Relaxed structures from a DFT study of Al on Mo's site at the ⟨100⟩ edge dislocation in Mo (Im-3m)

They can include metastable forms and reference structures, such as a clean host or a free molecule. Learned potentials proposed many of the starting structures, and made any amorphous part.

The defect in the dipole's cell (AlMo587), relaxed in PBEsol with the first 380 atoms held:
588
Lattice="33.1361 0 0 0.0801 30.9729 2.2131 0 0 8.8525" pbc="T T T"
Mo 2.434 0.115 2.214
Mo 15.677 0.063 2.215
Mo 5.752 0.269 2.214
Mo 12.323 0.321 2.215
Mo 9.05 0.395 2.215
Mo 17.471 2.063 2.214
Mo 3.99 2.324 2.214
Mo 14.122 2.3 2.215
Mo 7.349 2.524 2.214
Mo 10.694 2.629 2.215
Mo 15.973 4.303 2.215
Mo 5.458 4.538 2.214
Mo 12.685 4.525 2.216
Mo 8.857 4.796 2.215
Mo 11.289 6.626 2.218
Mo 14.548 6.554 2.215
Mo 6.757 6.777 2.215
Mo 13.34 8.846 2.216
Mo 7.712 9.121 2.216
Mo 10.466 9.086 2.216
Mo 14.979 11.032 2.215
Mo 12.019 11.245 2.215
Mo 6.087 11.284 2.215
Mo 9.059 11.44 2.216
Mo 16.539 13.212 2.215
Mo 13.554 13.409 2.215
Mo 4.524 13.46 2.214
Mo 7.526 13.598 2.215
Mo 10.556 13.59 2.215
Mo 18.055 15.391 2.215
Mo 2.993 15.645 2.214
Mo 15.066 15.583 2.214
Mo 6.005 15.781 2.215
Mo 9.036 15.83 2.215
Mo 12.066 15.757 2.214
Mo 19.566 17.566 2.213
Mo 1.456 17.835 2.215
Mo 16.581 17.763 2.214
Mo 13.58 17.935 2.214
Mo 4.477 17.969 2.215
Mo 10.555 18.044 2.214
Mo 7.514 18.054 2.215
Mo 24.062 19.534 2.213
Mo 21.101 19.73 2.213
Mo 27.034 19.691 2.214
Mo 18.141 19.942 2.214
Mo 30.007 19.87 2.215
Mo 33.016 20.023 2.215
Mo 15.141 20.119 2.214
Mo 2.918 20.157 2.215
Mo 12.102 20.246 2.214
Mo 5.977 20.26 2.215
Mo 9.043 20.297 2.214
Mo 22.655 21.888 2.212
Mo 25.409 21.853 2.213
Mo 28.334 22.049 2.214
Mo 19.781 22.128 2.212
Mo 31.36 22.201 2.214
Mo 1.3 22.333 2.214
Mo 16.776 22.287 2.213
Mo 4.4 22.446 2.214
Mo 13.705 22.431 2.213
Mo 7.506 22.517 2.214
Mo 10.61 22.515 2.213
Mo 26.363 24.197 2.214
Mo 21.832 24.349 2.211
Mo 18.573 24.421 2.213
Mo 29.548 24.352 2.214
Mo 32.73 24.48 2.214
Mo 2.761 24.602 2.214
Mo 15.397 24.58 2.213
Mo 5.925 24.702 2.214
Mo 9.081 24.747 2.214
Mo 12.236 24.702 2.214
Mo 24.264 26.178 2.214
Mo 20.435 26.449 2.213
Mo 27.663 26.436 2.214
Mo 30.955 26.588 2.214
Mo 1.064 26.721 2.214
Mo 17.148 26.671 2.214
Mo 4.29 26.847 2.214
Mo 13.915 26.841 2.214
Mo 7.504 26.938 2.214
Mo 10.705 26.945 2.214
Mo 22.427 28.345 2.214
Mo 25.771 28.451 2.214
Mo 29.13 28.65 2.214
Mo 18.998 28.674 2.214
Mo 32.45 28.802 2.214
Mo 2.599 28.945 2.214
Mo 15.65 28.911 2.214
Mo 5.874 29.08 2.214
Mo 12.366 29.101 2.214
Mo 9.124 29.161 2.214
Mo 20.797 30.653 2.214
Mo 17.444 30.911 2.214
Mo 4.091 0.192 4.427
Mo 13.983 0.196 4.428
Mo 7.407 0.346 4.428
Mo 10.68 0.395 4.428
Mo 15.801 2.174 4.428
Mo 5.661 2.414 4.427
Mo 12.339 2.514 4.428
Mo 9 2.595 4.428
Mo 14.342 4.405 4.428
Mo 7.144 4.661 4.428
Mo 10.455 4.899 4.429
Mo 16.128 6.475 4.428
Mo 12.932 6.615 4.43
Mo 5.148 6.69 4.428
Mo 8.415 6.878 4.427
Mo 14.824 8.769 4.429
Mo 11.86 8.926 4.429
Mo 6.259 9.002 4.428
Mo 9.098 9.301 4.43
Mo 16.474 10.94 4.428
Mo 13.495 11.123 4.428
Mo 4.602 11.191 4.428
Mo 7.555 11.398 4.428
Mo 10.557 11.389 4.429
Mo 15.046 13.31 4.428
Mo 6.022 13.54 4.428
Mo 12.062 13.508 4.428
Mo 9.043 13.622 4.428
Mo 16.56 15.487 4.427
Mo 4.498 15.715 4.428
Mo 13.567 15.676 4.427
Mo 7.518 15.821 4.428
Mo 10.553 15.811 4.428
Mo 21.059 17.467 4.427
Mo 18.075 17.664 4.427
Mo 33.089 17.759 4.428
Mo 2.965 17.906 4.428
Mo 15.084 17.856 4.427
Mo 5.994 18.022 4.428
Mo 12.071 18.002 4.427
Mo 9.035 18.062 4.428
Mo 22.563 19.585 4.426
Mo 25.565 19.577 4.427
Mo 28.519 19.783 4.427
Mo 19.626 19.851 4.427
Mo 31.508 19.949 4.428
Mo 16.647 20.034 4.427
Mo 1.396 20.094 4.428
Mo 4.446 20.214 4.428
Mo 13.624 20.189 4.427
Mo 7.51 20.289 4.427
Mo 10.575 20.283 4.427
Mo 24.022 21.673 4.425
Mo 21.261 22.048 4.425
Mo 26.861 21.973 4.427
Mo 29.839 22.131 4.427
Mo 18.297 22.206 4.426
Mo 32.895 22.269 4.428
Mo 2.85 22.392 4.428
Mo 15.249 22.365 4.427
Mo 5.954 22.488 4.427
Mo 9.06 22.527 4.427
Mo 12.161 22.481 4.427
Mo 24.705 24.096 4.428
Mo 27.972 24.284 4.427
Mo 20.189 24.36 4.425
Mo 31.15 24.417 4.427
Mo 1.182 24.542 4.427
Mo 16.993 24.499 4.427
Mo 13.82 24.648 4.426
Mo 4.346 24.657 4.427
Mo 7.506 24.734 4.427
Mo 10.661 24.736 4.427
Mo 22.665 26.076 4.426
Mo 25.977 26.314 4.427
Mo 29.329 26.518 4.427
Mo 18.779 26.569 4.427
Mo 32.583 26.655 4.427
Mo 2.68 26.786 4.427
Mo 15.537 26.76 4.427
Mo 5.898 26.898 4.427
Mo 12.31 26.905 4.427
Mo 9.107 26.956 4.427
Mo 24.12 28.38 4.427
Mo 20.781 28.46 4.426
Mo 27.459 28.56 4.428
Mo 30.798 28.727 4.428
Mo 17.319 28.801 4.427
Mo 0.96 28.874 4.427
Mo 4.24 29.016 4.427
Mo 14.005 29.014 4.428
Mo 7.503 29.132 4.427
Mo 10.745 29.151 4.428
Mo 19.138 30.778 4.427
Mo 2.434 0.115 6.641
Mo 15.677 0.063 6.641
Mo 5.753 0.269 6.64
Mo 12.323 0.321 6.641
Mo 9.05 0.395 6.641
Mo 17.471 2.063 6.641
Mo 3.99 2.324 6.64
Mo 14.122 2.3 6.641
Mo 7.349 2.524 6.641
Mo 10.694 2.629 6.641
Mo 15.973 4.303 6.641
Mo 5.458 4.538 6.64
Mo 12.685 4.525 6.642
Mo 8.857 4.797 6.641
Mo 11.289 6.626 6.643
Mo 14.548 6.554 6.642
Mo 6.757 6.777 6.641
Mo 13.34 8.846 6.643
Mo 7.712 9.121 6.642
Mo 10.466 9.086 6.643
Mo 14.979 11.032 6.641
Mo 12.019 11.245 6.641
Mo 6.087 11.284 6.641
Mo 9.059 11.44 6.642
Mo 16.539 13.212 6.641
Mo 13.554 13.409 6.641
Mo 4.524 13.46 6.64
Mo 7.526 13.598 6.641
Mo 10.556 13.59 6.641
Mo 18.055 15.391 6.641
Mo 2.993 15.645 6.641
Mo 15.066 15.583 6.64
Mo 6.005 15.781 6.641
Mo 9.036 15.83 6.641
Mo 12.066 15.757 6.641
Mo 19.566 17.566 6.64
Mo 1.456 17.835 6.641
Mo 16.581 17.763 6.64
Mo 13.58 17.935 6.64
Mo 4.477 17.969 6.641
Mo 10.555 18.044 6.64
Mo 7.514 18.054 6.641
Mo 24.062 19.534 6.639
Mo 21.101 19.73 6.64
Mo 27.034 19.691 6.64
Mo 18.141 19.942 6.64
Mo 30.007 19.87 6.641
Mo 33.016 20.023 6.641
Mo 15.141 20.119 6.64
Mo 2.918 20.157 6.641
Mo 12.102 20.246 6.64
Mo 5.977 20.26 6.641
Mo 9.043 20.297 6.64
Mo 22.655 21.888 6.638
Mo 25.409 21.853 6.639
Mo 28.334 22.049 6.641
Mo 19.781 22.128 6.638
Mo 31.36 22.201 6.641
Mo 1.3 22.333 6.641
Mo 16.776 22.287 6.639
Mo 4.4 22.446 6.641
Mo 13.705 22.431 6.64
Mo 7.506 22.517 6.64
Mo 10.61 22.515 6.64
Mo 26.363 24.197 6.64
Mo 21.832 24.348 6.638
Mo 18.573 24.421 6.639
Mo 29.548 24.352 6.64
Mo 32.73 24.48 6.64
Mo 2.761 24.602 6.641
Mo 15.397 24.58 6.64
Mo 5.925 24.702 6.64
Mo 9.081 24.747 6.64
Mo 12.236 24.702 6.64
Mo 24.264 26.178 6.64
Mo 20.435 26.449 6.639
Mo 27.662 26.436 6.641
Mo 30.955 26.588 6.64
Mo 1.064 26.721 6.64
Mo 17.148 26.671 6.64
Mo 4.29 26.847 6.64
Mo 13.915 26.841 6.64
Mo 7.504 26.938 6.64
Mo 10.705 26.945 6.64
Mo 22.427 28.345 6.64
Mo 25.771 28.451 6.64
Mo 29.13 28.65 6.641
Mo 18.998 28.674 6.64
Mo 32.45 28.802 6.641
Mo 2.599 28.945 6.64
Mo 15.65 28.911 6.64
Mo 5.874 29.08 6.64
Mo 12.366 29.101 6.641
Mo 9.124 29.161 6.64
Mo 20.797 30.653 6.64
Mo 17.444 30.911 6.64
Mo 4.091 0.192 8.854
Mo 13.983 0.196 8.854
Mo 7.407 0.346 8.854
Mo 10.68 0.395 8.855
Mo 15.801 2.174 8.855
Mo 5.661 2.414 8.854
Mo 12.339 2.514 8.855
Mo 9 2.595 8.855
Mo 14.341 4.405 8.855
Mo 7.144 4.661 8.855
Mo 10.456 4.897 8.856
Mo 16.128 6.475 8.855
Mo 12.932 6.615 8.857
Mo 5.148 6.69 8.855
Mo 8.415 6.878 8.854
Mo 14.824 8.769 8.856
Mo 11.86 8.926 8.856
Mo 6.259 9.002 8.855
Mo 9.098 9.301 8.856
Mo 16.474 10.94 8.855
Mo 13.495 11.123 8.855
Mo 4.602 11.192 8.854
Mo 7.555 11.398 8.854
Mo 10.557 11.389 8.855
Mo 15.046 13.31 8.855
Mo 6.022 13.54 8.855
Mo 12.062 13.508 8.855
Mo 9.043 13.622 8.855
Mo 16.56 15.487 8.854
Mo 4.498 15.715 8.855
Mo 13.567 15.676 8.854
Mo 7.518 15.821 8.855
Mo 10.553 15.811 8.854
Mo 21.059 17.467 8.853
Mo 18.075 17.664 8.854
Mo 33.089 17.759 8.855
Mo 2.965 17.906 8.854
Mo 15.084 17.856 8.854
Mo 5.994 18.022 8.855
Mo 12.071 18.002 8.854
Mo 9.035 18.062 8.854
Mo 22.563 19.585 8.853
Mo 25.565 19.577 8.854
Mo 28.519 19.783 8.854
Mo 19.626 19.851 8.853
Mo 31.508 19.949 8.854
Mo 16.647 20.034 8.854
Mo 1.396 20.094 8.855
Mo 4.446 20.214 8.854
Mo 13.624 20.189 8.854
Mo 7.51 20.289 8.854
Mo 10.575 20.283 8.854
Mo 24.022 21.673 8.852
Mo 21.261 22.048 8.852
Mo 26.862 21.973 8.853
Mo 29.839 22.131 8.854
Mo 18.297 22.206 8.853
Mo 32.895 22.269 8.854
Mo 2.85 22.392 8.854
Mo 15.249 22.365 8.853
Mo 5.954 22.488 8.854
Mo 9.06 22.527 8.854
Mo 12.161 22.481 8.854
Mo 24.705 24.096 8.854
Mo 27.972 24.284 8.854
Mo 20.189 24.36 8.852
Mo 31.15 24.417 8.854
Mo 1.182 24.542 8.854
Mo 16.992 24.499 8.854
Mo 13.82 24.648 8.853
Mo 4.346 24.657 8.854
Mo 7.506 24.734 8.854
Mo 10.661 24.736 8.853
Mo 22.666 26.076 8.853
Mo 25.977 26.314 8.854
Mo 29.329 26.518 8.854
Mo 18.779 26.569 8.853
Mo 32.583 26.655 8.854
Mo 2.68 26.786 8.854
Mo 15.537 26.76 8.854
Mo 5.898 26.898 8.854
Mo 12.31 26.905 8.854
Mo 9.107 26.956 8.854
Mo 24.121 28.38 8.854
Mo 20.781 28.46 8.853
Mo 27.459 28.56 8.855
Mo 30.798 28.727 8.854
Mo 17.319 28.801 8.854
Mo 0.96 28.874 8.854
Mo 4.24 29.016 8.854
Mo 14.005 29.014 8.854
Mo 7.503 29.132 8.854
Mo 10.745 29.151 8.854
Mo 19.138 30.778 8.854
Mo 23.999 1.818 2.217
Mo 20.755 1.873 2.214
Mo 27.247 1.897 2.213
Mo 30.52 2.033 2.217
Mo 0.67 2.172 2.214
Mo 22.419 4.031 2.216
Mo 25.618 4.034 2.212
Mo 19.207 4.134 2.216
Mo 28.829 4.127 2.212
Mo 32.053 4.255 2.216
Mo 2.165 4.387 2.215
Mo 24.039 6.228 2.21
Mo 20.887 6.274 2.217
Mo 27.196 6.3 2.241
Mo 17.725 6.394 2.215
Mo 30.36 6.373 2.21
Mo 0.388 6.495 2.217
Mo 3.571 6.623 2.214
Mo 19.414 8.543 2.217
Mo 22.508 8.46 2.222
Mo 25.6 8.46 2.188
Mo 28.735 8.531 2.189
Mo 31.823 8.643 2.221
Mo 16.343 8.687 2.215
Mo 1.762 8.773 2.216
Mo 4.788 8.926 2.214
Mo 21.02 10.727 2.217
Mo 24.077 10.678 2.209
Mo 27.144 10.693 2.238
Mo 30.203 10.818 2.21
Mo 17.981 10.855 2.215
Mo 0.103 10.95 2.217
Mo 3.113 11.104 2.214
Mo 22.568 12.929 2.215
Mo 25.609 12.923 2.211
Mo 19.541 13.04 2.215
Mo 28.642 13.008 2.211
Mo 31.662 13.138 2.216
Mo 1.531 13.295 2.215
Mo 24.085 15.141 2.216
Mo 21.055 15.218 2.214
Mo 27.115 15.192 2.212
Mo 30.127 15.326 2.217
Mo 33.128 15.487 2.215
Mo 22.564 17.386 2.213
Mo 25.594 17.376 2.214
Mo 28.596 17.514 2.215
Mo 31.589 17.681 2.214
Mo 24.072 30.582 2.214
Mo 27.368 30.706 2.215
Mo 30.685 30.861 2.215
Mo 0.776 0.039 4.427
Mo 22.373 1.821 4.427
Mo 25.617 1.845 4.428
Mo 19.112 1.96 4.427
Mo 28.881 1.961 4.428
Mo 32.165 2.097 4.428
Mo 2.325 2.246 4.427
Mo 24.017 4.022 4.428
Mo 20.817 4.069 4.428
Mo 27.222 4.072 4.428
Mo 17.585 4.215 4.428
Mo 30.437 4.191 4.428
Mo 0.531 4.319 4.428
Mo 3.789 4.457 4.427
Mo 22.457 6.239 4.428
Mo 25.599 6.217 4.428
Mo 19.302 6.326 4.429
Mo 28.795 6.293 4.428
Mo 31.941 6.433 4.428
Mo 1.969 6.557 4.428
Mo 20.977 8.493 4.428
Mo 24.105 8.45 4.428
Al 27.168 8.48 4.428
Mo 17.877 8.609 4.429
Mo 30.226 8.583 4.428
Mo 0.209 8.706 4.428
Mo 3.276 8.844 4.428
Mo 22.544 10.693 4.428
Mo 25.598 10.711 4.428
Mo 19.497 10.785 4.428
Mo 28.686 10.786 4.428
Mo 31.726 10.883 4.428
Mo 1.613 11.025 4.428
Mo 24.087 12.909 4.427
Mo 21.053 12.971 4.428
Mo 27.127 12.959 4.428
Mo 18.038 13.117 4.428
Mo 30.153 13.065 4.428
Mo 33.164 13.214 4.427
Mo 3.026 13.377 4.427
Mo 22.565 15.168 4.427
Mo 25.602 15.151 4.427
Mo 19.551 15.3 4.428
Mo 28.622 15.257 4.428
Mo 31.629 15.41 4.428
Mo 1.494 15.568 4.428
Mo 24.077 17.353 4.427
Mo 27.098 17.433 4.427
Mo 30.093 17.596 4.428
Mo 22.44 30.577 4.427
Mo 25.714 30.628 4.428
Mo 29.03 30.782 4.428
Mo 32.344 30.934 4.426
Mo 23.999 1.818 6.639
Mo 20.755 1.873 6.641
Mo 27.247 1.898 6.643
Mo 30.52 2.033 6.639
Mo 0.67 2.172 6.641
Mo 22.418 4.031 6.64
Mo 25.618 4.034 6.644
Mo 19.207 4.133 6.64
Mo 28.828 4.127 6.644
Mo 32.053 4.255 6.64
Mo 2.165 4.387 6.64
Mo 24.038 6.228 6.646
Mo 20.886 6.274 6.639
Mo 27.196 6.3 6.614
Mo 17.725 6.395 6.642
Mo 30.36 6.373 6.646
Mo 0.388 6.495 6.639
Mo 3.571 6.623 6.641
Mo 19.414 8.543 6.64
Mo 22.507 8.46 6.635
Mo 31.823 8.643 6.635
Mo 16.343 8.687 6.642
Mo 1.762 8.773 6.639
Mo 4.788 8.926 6.641
Mo 21.019 10.727 6.639
Mo 24.077 10.678 6.646
Mo 27.144 10.693 6.618
Mo 30.203 10.818 6.647
Mo 17.981 10.855 6.642
Mo 0.103 10.95 6.638
Mo 3.113 11.104 6.641
Mo 22.568 12.929 6.64
Mo 25.608 12.922 6.644
Mo 19.541 13.04 6.641
Mo 28.642 13.009 6.645
Mo 31.662 13.138 6.64
Mo 1.531 13.295 6.64
Mo 24.084 15.141 6.638
Mo 21.055 15.217 6.641
Mo 27.115 15.192 6.642
Mo 30.127 15.325 6.638
Mo 33.128 15.487 6.641
Mo 22.564 17.386 6.641
Mo 25.594 17.376 6.64
Mo 28.597 17.514 6.641
Mo 31.589 17.681 6.642
Mo 24.07 30.58 6.641
Mo 27.368 30.707 6.641
Mo 30.687 30.859 6.641
Mo 25.599 8.46 6.668
Mo 28.735 8.53 6.669
Mo 0.778 0.038 8.854
Mo 22.375 1.823 8.853
Mo 25.618 1.843 8.854
Mo 19.116 1.961 8.854
Mo 28.88 1.96 8.854
Mo 32.16 2.1 8.854
Mo 2.322 2.247 8.854
Mo 24.016 4.019 8.855
Mo 20.813 4.071 8.854
Mo 27.222 4.095 8.854
Mo 17.584 4.215 8.854
Mo 30.437 4.19 8.854
Mo 0.535 4.321 8.854
Mo 3.791 4.457 8.854
Mo 22.464 6.242 8.855
Mo 25.618 6.236 8.854
Mo 19.301 6.326 8.855
Mo 28.771 6.312 8.855
Mo 31.933 6.436 8.855
Mo 1.97 6.558 8.854
Mo 24.063 8.447 8.854
Mo 20.968 8.493 8.854
Mo 27.167 8.488 8.855
Mo 17.875 8.609 8.855
Mo 30.268 8.583 8.855
Mo 0.218 8.705 8.855
Mo 3.278 8.844 8.854
Mo 22.55 10.687 8.854
Mo 25.614 10.692 8.854
Mo 19.497 10.786 8.854
Mo 28.672 10.768 8.854
Mo 31.721 10.876 8.855
Mo 1.612 11.025 8.854
Mo 24.087 12.911 8.854
Mo 27.127 12.938 8.854
Mo 21.051 12.971 8.854
Mo 18.036 13.118 8.854
Mo 30.155 13.067 8.854
Mo 33.166 13.214 8.854
Mo 3.027 13.378 8.853
Mo 22.568 15.164 8.854
Mo 25.603 15.153 8.853
Mo 19.554 15.299 8.854
Mo 28.622 15.26 8.854
Mo 31.628 15.408 8.854
Mo 1.492 15.567 8.854
Mo 24.078 17.35 8.853
Mo 27.099 17.434 8.853
Mo 30.093 17.594 8.855
Mo 22.44 30.577 8.854
Mo 25.714 30.628 8.853
Mo 29.03 30.782 8.854
Mo 32.344 30.934 8.856

The defect in the perfect supercell (AlMo251), relaxed in PBEsol with the first 46 atoms held:
252
Lattice="21.9088 0 0 10.9544 19.9182 0 0 0 8.8525" pbc="T T T"
Mo 10.954 2.213 0
Mo 10.954 6.639 0
Mo 6.26 8.853 0
Mo 9.39 8.853 0
Mo 12.519 8.853 0
Mo 17.214 11.066 0
Mo 20.344 11.066 0
Mo 23.474 11.066 0
Mo 21.909 13.279 0
Mo 21.909 17.705 0
Mo 10.954 0 2.213
Mo 10.954 4.426 2.213
Mo 9.39 6.639 2.213
Mo 12.519 6.639 2.213
Mo 7.825 8.853 2.213
Mo 10.954 8.853 2.213
Mo 14.084 8.853 2.213
Mo 18.779 11.066 2.213
Mo 21.909 11.066 2.213
Mo 25.039 11.066 2.213
Mo 20.344 13.279 2.213
Mo 23.474 13.279 2.213
Mo 21.909 15.492 2.213
Mo 10.954 2.213 4.426
Mo 10.954 6.639 4.426
Mo 6.26 8.853 4.426
Mo 9.39 8.853 4.426
Mo 12.519 8.853 4.426
Mo 17.214 11.066 4.426
Mo 20.344 11.066 4.426
Mo 23.474 11.066 4.426
Mo 21.909 13.279 4.426
Mo 21.909 17.705 4.426
Mo 10.954 0 6.639
Mo 10.954 4.426 6.639
Mo 9.39 6.639 6.639
Mo 12.519 6.639 6.639
Mo 7.825 8.853 6.639
Mo 10.954 8.853 6.639
Mo 14.084 8.853 6.639
Mo 18.779 11.066 6.639
Mo 21.909 11.066 6.639
Mo 25.039 11.066 6.639
Mo 20.344 13.279 6.639
Mo 23.474 13.279 6.639
Mo 21.909 15.492 6.639
Mo 6.247 0 -0.001
Mo 9.386 0 0
Mo 12.522 0 -0.001
Mo 15.662 0.001 0
Mo 18.816 0.001 0
Mo 1.581 2.238 -0.001
Mo 14.084 2.213 0
Mo 17.21 2.214 0
Mo 20.324 2.241 0
Mo 3.129 4.422 0
Mo 6.255 4.426 -0.001
Mo 9.388 4.426 -0.001
Mo 12.519 4.426 0
Mo 15.653 4.426 0
Mo 18.78 4.423 -0.001
Mo 4.697 6.645 -0.001
Mo 7.827 6.641 -0.001
Mo 14.082 6.641 0
Mo 17.211 6.644 0
Mo 23.474 6.637 0
Mo 21.909 8.85 0
Mo 15.649 8.85 0
Mo 18.779 8.852 -0.001
Mo 25.039 8.853 -0.001
Mo 7.825 11.067 0
Mo 10.955 11.069 0
Mo 14.085 11.066 0
Mo 26.605 11.07 -0.001
Mo 9.39 13.283 -0.001
Mo 12.52 13.282 0.001
Mo 15.652 13.274 0
Mo 18.781 13.277 0
Mo 25.036 13.278 0
Mo 28.167 13.276 0
Mo 10.955 15.488 0
Mo 14.083 15.496 0
Mo 17.211 15.492 -0.001
Mo 20.344 15.492 -0.001
Mo 23.475 15.493 0
Mo 26.608 15.493 0
Mo 29.735 15.498 -0.001
Mo 12.54 17.678 -0.001
Mo 18.779 17.706 -0.001
Mo 25.039 17.706 0.001
Mo 28.165 17.706 0
Mo 31.283 17.681 0
Mo 1.58 0 2.238
Mo 4.699 0.001 2.206
Mo 7.826 0.001 2.209
Mo 14.082 0 2.213
Mo 17.209 0 2.208
Mo 20.325 0 2.237
Mo 3.131 2.213 2.218
Mo 6.258 2.213 2.21
Mo 9.389 2.213 2.213
Mo 12.519 2.213 2.213
Mo 15.65 2.213 2.211
Mo 18.776 2.213 2.218
Mo 21.909 2.186 2.184
Mo 4.694 4.426 2.212
Mo 7.824 4.427 2.212
Mo 14.084 4.426 2.212
Mo 17.216 4.425 2.212
Mo 20.346 4.428 2.216
Mo 23.473 4.429 2.216
Mo 6.26 6.64 2.213
Mo 15.649 6.639 2.214
Mo 18.78 6.635 2.21
Mo 21.909 6.637 2.214
Mo 25.038 6.635 2.21
Mo 17.214 8.855 2.213
Mo 20.344 8.852 2.212
Mo 23.475 8.853 2.212
Mo 26.605 8.857 2.213
Mo 6.259 11.063 2.214
Mo 9.389 11.066 2.213
Mo 12.519 11.067 2.214
Mo 15.65 11.063 2.215
Mo 7.825 13.284 2.21
Mo 10.955 13.283 2.215
Mo 14.084 13.284 2.21
Mo 17.214 13.279 2.213
Mo 26.604 13.28 2.213
Mo 9.39 15.491 2.216
Mo 12.517 15.49 2.218
Mo 15.647 15.493 2.212
Mo 18.779 15.493 2.212
Mo 25.039 15.492 2.212
Mo 28.169 15.493 2.212
Mo 10.955 17.732 2.186
Mo 14.086 17.706 2.218
Mo 17.213 17.706 2.211
Mo 20.344 17.705 2.213
Mo 23.474 17.705 2.214
Mo 26.605 17.707 2.211
Mo 29.732 17.706 2.218
Mo 0 0.001 4.426
Mo 3.128 0.002 4.425
Mo 6.253 0 4.425
Mo 9.389 0 4.424
Mo 12.519 0 4.428
Mo 15.656 0.001 4.426
Mo 18.782 -0.001 4.427
Mo 1.562 2.22 4.427
Mo 4.692 2.211 4.426
Mo 7.825 2.213 4.425
Mo 14.084 2.212 4.426
Mo 17.218 2.21 4.426
Mo 20.348 2.219 4.424
Mo 3.128 4.426 4.426
Mo 6.258 4.426 4.426
Mo 9.389 4.426 4.426
Mo 12.518 4.426 4.426
Mo 15.65 4.425 4.426
Mo 18.782 4.425 4.426
Mo 21.909 4.41 4.425
Mo 4.695 6.642 4.426
Mo 7.825 6.64 4.426
Mo 14.084 6.639 4.426
Mo 17.215 6.639 4.426
Mo 20.346 6.639 4.425
Mo 23.474 6.641 4.426
Mo 15.649 8.85 4.426
Mo 18.779 8.851 4.426
Mo 21.909 8.853 4.426
Mo 25.039 8.851 4.426
Mo 7.825 11.069 4.426
Mo 10.955 11.066 4.426
Mo 14.085 11.067 4.426
Mo 26.604 11.069 4.426
Mo 9.39 13.279 4.426
Mo 12.518 13.28 4.427
Mo 15.648 13.278 4.426
Mo 18.779 13.279 4.426
Mo 25.039 13.28 4.426
Mo 28.169 13.278 4.426
Mo 10.955 15.509 4.426
Mo 14.082 15.494 4.426
Mo 17.213 15.493 4.426
Mo 20.345 15.492 4.426
Mo 23.474 15.492 4.426
Mo 26.606 15.494 4.426
Mo 29.736 15.494 4.426
Mo 12.516 17.7 4.427
Mo 15.645 17.709 4.425
Mo 18.779 17.706 4.425
Mo 25.038 17.706 4.426
Mo 28.172 17.709 4.426
Mo 31.301 17.699 4.425
Mo 1.585 0.001 6.614
Mo 4.7 0.001 6.644
Mo 7.826 0 6.639
Mo 14.082 0 6.642
Mo 17.21 0 6.646
Mo 20.33 0.001 6.613
Mo 3.132 2.214 6.633
Mo 6.259 2.212 6.641
Mo 9.389 2.213 6.638
Mo 12.52 2.213 6.638
Mo 15.65 2.212 6.641
Mo 18.778 2.213 6.634
Mo 4.694 4.426 6.64
Mo 7.825 4.427 6.64
Mo 14.084 4.426 6.64
Mo 17.216 4.426 6.64
Mo 20.347 4.429 6.634
Mo 23.474 4.429 6.636
Mo 6.26 6.64 6.639
Mo 15.649 6.639 6.639
Mo 18.779 6.635 6.642
Mo 21.908 6.636 6.637
Mo 25.038 6.635 6.642
Mo 17.213 8.855 6.638
Mo 20.344 8.852 6.638
Mo 23.474 8.853 6.639
Mo 26.605 8.858 6.638
Mo 6.259 11.064 6.638
Mo 9.389 11.066 6.64
Mo 12.519 11.066 6.64
Mo 15.649 11.062 6.639
Mo 7.826 13.285 6.641
Mo 10.955 13.282 6.638
Mo 14.084 13.283 6.642
Mo 17.214 13.279 6.638
Mo 26.604 13.28 6.639
Mo 9.391 15.49 6.635
Mo 12.517 15.49 6.636
Mo 15.647 15.493 6.64
Mo 18.779 15.492 6.64
Mo 25.039 15.492 6.64
Mo 28.17 15.493 6.64
Mo 14.088 17.706 6.633
Mo 17.214 17.706 6.64
Mo 20.344 17.705 6.639
Mo 23.474 17.705 6.639
Mo 26.605 17.706 6.641
Mo 29.733 17.706 6.634
Mo 21.909 2.188 6.665
Mo 10.955 17.733 6.667
Al 0 0 8.851
Mo 3.093 0 8.851
Mo 4.698 2.214 8.851
Mo 7.824 2.213 8.851
Mo 21.909 4.431 8.851
Mo 20.344 6.637 8.851
Mo 15.654 17.705 8.852
